Relaxed structures from a DFT study of gaseous NiCl2(AsH3); name: (arsine)dichloronickel

They can include metastable forms and fragments. An ion may have rearranged or come apart. Learned potentials proposed many of the starting structures.

The neutral form of NiCl2(AsH3) (1 As, 2 Cl, 3 H and 1 Ni atoms, triplet), relaxed in ωB97X-D3(BJ):
7
pbc="F F F"
Ni -1.46 0.189 0.582
Cl -2.025 -1.78 1.135
Cl -1.533 2.298 0.296
As 0.761 -0.139 -0.305
H 1.873 0.581 0.396
H 1.01 0.353 -1.699
H 1.374 -1.504 -0.407

The cation of NiCl2(AsH3) (1 As, 2 Cl, 3 H and 1 Ni atoms, charge +1, doublet), relaxed in ωB97X-D3(BJ):
7
pbc="F F F"
Ni -1.297 0.468 0.632
Cl -1.789 -1.399 1.278
Cl -0.69 2.327 0.002
As 0.607 -0.233 -0.315
H 1.758 0.388 0.395
H 0.648 0.161 -1.749
H 0.762 -1.712 -0.242

The anion of NiCl2(AsH3) (1 As, 2 Cl, 3 H and 1 Ni atoms, charge -1, doublet), relaxed in ωB97X-D3(BJ):
7
pbc="F F F"
Ni 1.262 0.521 -0.654
Cl 1.052 2.409 -1.811
Cl 2.505 -1.19 0.124
As -0.723 -0.196 0.309
H -0.771 -0.404 1.809
H -1.224 -1.588 -0.013
H -2.1 0.447 0.236

The neutral form of NiCl(AsH3) (1 As, 1 Cl, 3 H and 1 Ni atoms, doublet), relaxed in ωB97X-D3(BJ):
6
pbc="F F F"
Ni -0.543 0.242 -1.413
Cl -1.307 0.537 -3.357
As 0.266 -0.108 0.682
H 1.665 0.323 1.019
H 0.348 -1.511 1.212
H -0.43 0.517 1.857

The cation of NiCl(AsH3) (1 As, 1 Cl, 3 H and 1 Ni atoms, charge +1, triplet), relaxed in ωB97X-D3(BJ):
6
pbc="F F F"
Ni -0.173 0.415 -1.577
Cl -1.519 0.388 -3.115
As 0.34 -0.093 0.717
H 1.675 0.327 1.238
H 0.29 -1.548 1.044
H -0.613 0.511 1.693

The anion of NiCl(AsH3) (1 As, 1 Cl, 3 H and 1 Ni atoms, charge -1, triplet), relaxed in ωB97X-D3(BJ):
6
pbc="F F F"
Ni 0.904 -0.403 -0.279
Cl 1.467 -2.487 0.285
As -1.349 0.411 -0.065
H 1.482 0.398 -1.493
H -1.545 0.208 1.437
H -0.959 1.874 0.116
